Relaxed crystal structures

TiIr7 (Fm-3m), relaxed in r2SCAN:
{"group": "Fm-3m", "cell": {"a": 7.691}, "sites": [["Ti", "4a", 0, 0, 0], ["Ir", "4b", 0.5, 0.5, 0.5], ["Ir", "24d", 0, 0.25, 0.25]]}

Ti2Ir6B (Fm-3m), relaxed in r2SCAN:
{"group": "Fm-3m", "cell": {"a": 7.896}, "sites": [["Ti", "8c", 0.25, 0.25, 0.25], ["Ir", "24e", 0.2588, 0, 0], ["B", "4a", 0, 0, 0]]}

Ti5NbIr6 (Immm), relaxed in r2SCAN:
{"group": "Immm", "cell": {"a": 4.188, "b": 7.019, "c": 12.23}, "sites": [["Ti", "2a", 0, 0, 0], ["Ti", "4i", 0, 0, 0.3553], ["Ti", "4j", 0.5, 0, 0.1847], ["Nb", "2d", 0.5, 0, 0.5], ["Ir", "4h", 0, 0.2852, 0.5], ["Ir", "8l", 0, 0.2277, 0.1681]]}

TiNiIr2 (P4/mmm), relaxed in r2SCAN:
{"group": "P4/mmm", "cell": {"a": 3.842, "c": 3.624}, "sites": [["Ti", "1a", 0, 0, 0], ["Ni", "1c", 0.5, 0.5, 0], ["Ir", "2e", 0, 0.5, 0.5]]}

TiIr3Al2 (P4/mmm), relaxed in r2SCAN:
{"group": "P4/mmm", "cell": {"a": 2.922, "c": 9.777}, "sites": [["Ti", "1a", 0, 0, 0], ["Ir", "1d", 0.5, 0.5, 0.5], ["Ir", "2h", 0.5, 0.5, 0.1815], ["Al", "2g", 0, 0, 0.34]]}

TiIr3Al2 (P-3m1), relaxed in r2SCAN:
{"group": "P-3m1", "cell": {"a": 4.293, "c": 5.27}, "sites": [["Ti", "1a", 0, 0, 0], ["Ir", "1b", 0, 0, 0.5], ["Ir", "2d", "1/3", "2/3", 0.8332], ["Al", "2d", "1/3", "2/3", 0.3357]]}

TiMoIr6 (Fm-3m), relaxed in r2SCAN:
{"group": "Fm-3m", "cell": {"a": 7.712}, "sites": [["Ti", "4a", 0, 0, 0], ["Mo", "4b", 0.5, 0.5, 0.5], ["Ir", "24d", 0, 0.25, 0.25]]}
